Relaxed crystal structures

RbCr2F6 (F222), relaxed in r2SCAN+U:
{"group": "F222", "cell": {"a": 12.56, "b": 11.1, "c": 9.081}, "sites": [["Rb", "4b", 0, 0, 0.5], ["Rb", "4d", 0.25, 0.25, 0.75], ["Cr", "8e", 0.1166, 0, 0], ["Cr", "8i", 0.25, 0.3831, 0.25], ["F", "8f", 0, 0.1192, 0], ["F", "8j", 0.3506, 0.25, 0.25], ["F", "16k", 0.235, 0.8822, 0.9615], ["F", "16k", 0.1441, -0.0036, 0.2593]]}

KCr2F6 (F222), relaxed in r2SCAN+U:
{"group": "F222", "cell": {"a": 12.801, "b": 11.043, "c": 8.707}, "sites": [["K", "4b", 0, 0, 0.5], ["K", "4d", 0.25, 0.25, 0.75], ["Cr", "8e", 0.1135, 0, 0], ["Cr", "8i", 0.25, 0.3832, 0.25], ["F", "8f", 0, 0.1204, 0], ["F", "8j", 0.3489, 0.25, 0.25], ["F", "16k", 0.2299, 0.8805, 0.9694], ["F", "16k", 0.1453, 0.9966, 0.2682]]}

CsCr2F6 (F222), relaxed in r2SCAN+U:
{"group": "F222", "cell": {"a": 12.394, "b": 11.305, "c": 9.455}, "sites": [["Cs", "4b", 0, 0, 0.5], ["Cs", "4d", 0.25, 0.25, 0.75], ["Cr", "8e", 0.1206, 0, 0], ["Cr", "8i", 0.25, 0.3816, 0.25], ["F", "8f", 0, 0.115, 0], ["F", "8j", 0.3514, 0.25, 0.25], ["F", "16k", 0.2396, 0.8839, 0.9543], ["F", "16k", 0.143, 1.0002, 0.2505]]}

CsCr2F6 (C2), relaxed in r2SCAN+U:
{"group": "C2", "cell": {"a": 9.27, "b": 11.299, "c": 7.754, "beta": 125.88}, "sites": [["Cs", "2a", 0, 0.56, 0], ["Cs", "2b", 0, 0.2296, 0.5], ["Cr", "4c", 0.1187, -0.0257, 0.2374], ["Cr", "2b", 0, 0.8564, 0.5], ["Cr", "2b", 0, 0.5925, 0.5], ["F", "2a", 0, 0.0882, 0], ["F", "2a", 0, 0.857, 0], ["F", "4c", 0.5964, 0.2237, 0.7006], ["F", "4c", 0.1919, 0.857, 0.4687], ["F", "4c", 0.2792, 0.091, 0.4735], ["F", "4c", 0.3992, -0.0238, 0.2861], ["F", "4c", 0.8894, -0.0257, 0.2884]]}

RbCr2F6 (C2), relaxed in r2SCAN+U:
{"group": "C2", "cell": {"a": 9.021, "b": 11.066, "c": 7.685, "beta": 125.06}, "sites": [["Rb", "2a", 0, 0.555, 0], ["Rb", "2b", 0, 0.2476, 0.5], ["Cr", "4c", 0.1168, -0.0076, 0.232], ["Cr", "2b", 0, 0.8762, 0.5], ["Cr", "2b", 0, 0.6092, 0.5], ["F", "2a", 0, 0.1115, 0], ["F", "2a", 0, 0.8709, 0], ["F", "4c", 0.5972, 0.242, 0.7013], ["F", "4c", 0.1958, 0.8738, 0.466], ["F", "4c", 0.2726, 0.1104, 0.4704], ["F", "4c", 0.4051, -0.0101, 0.2866], ["F", "4c", 0.8849, -0.0028, 0.289]]}

TlCr2F6 (C2), relaxed in r2SCAN+U:
{"group": "C2", "cell": {"a": 8.951, "b": 11.119, "c": 7.685, "beta": 125.36}, "sites": [["Tl", "2a", 0, 0.565, 0], ["Tl", "2b", 0, 0.266, 0.5], ["Cr", "4c", 0.1142, 0.0034, 0.2317], ["Cr", "2b", 0, 0.8852, 0.5], ["Cr", "2b", 0, 0.6202, 0.5], ["F", "2a", 0, 0.1219, 0], ["F", "2a", 0, 0.8826, 0], ["F", "4c", 0.5985, 0.2519, 0.7017], ["F", "4c", 0.1971, 0.8842, 0.4659], ["F", "4c", 0.2705, 0.1213, 0.4689], ["F", "4c", 0.4065, 0.0003, 0.2862], ["F", "4c", 0.8805, 0.0045, 0.2861]]}

CsCr2F6 (C2), relaxed in r2SCAN:
{"group": "C2", "cell": {"a": 9.275, "b": 11.285, "c": 7.726, "beta": 126.11}, "sites": [["Cs", "2a", 0, 0.56, 0], ["Cs", "2b", 0, 0.2295, 0.5], ["Cr", "4c", 0.1176, -0.0258, 0.2353], ["Cr", "2b", 0, 0.8563, 0.5], ["Cr", "2b", 0, 0.5924, 0.5], ["F", "2a", 0, 0.0896, 0], ["F", "2a", 0, 0.856, 0], ["F", "4c", 0.5969, 0.2236, 0.7017], ["F", "4c", 0.1909, 0.8574, 0.4671], ["F", "4c", 0.2783, 0.0905, 0.4713], ["F", "4c", 0.399, -0.024, 0.2851], ["F", "4c", 0.8884, -0.0259, 0.2871]]}

CsCr2F6 (C2), relaxed in PBE+U:
{"group": "C2", "cell": {"a": 9.435, "b": 11.533, "c": 7.977, "beta": 125.77}, "sites": [["Cs", "2a", 0, 0.56, 0], ["Cs", "2b", 0, 0.2555, 0.5], ["Cr", "4c", 0.1171, 0, 0.2351], ["Cr", "2b", 0, 0.8817, 0.5], ["Cr", "2b", 0, 0.6184, 0.5], ["F", "2a", 0, 0.1125, 0], ["F", "2a", 0, 0.8853, 0], ["F", "4c", 0.5954, 0.2494, 0.6955], ["F", "4c", 0.1881, 0.8836, 0.4635], ["F", "4c", 0.2773, 0.1158, 0.4673], ["F", "4c", 0.4021, 0.0025, 0.2904], ["F", "4c", 0.8896, -0.0015, 0.2918]]}
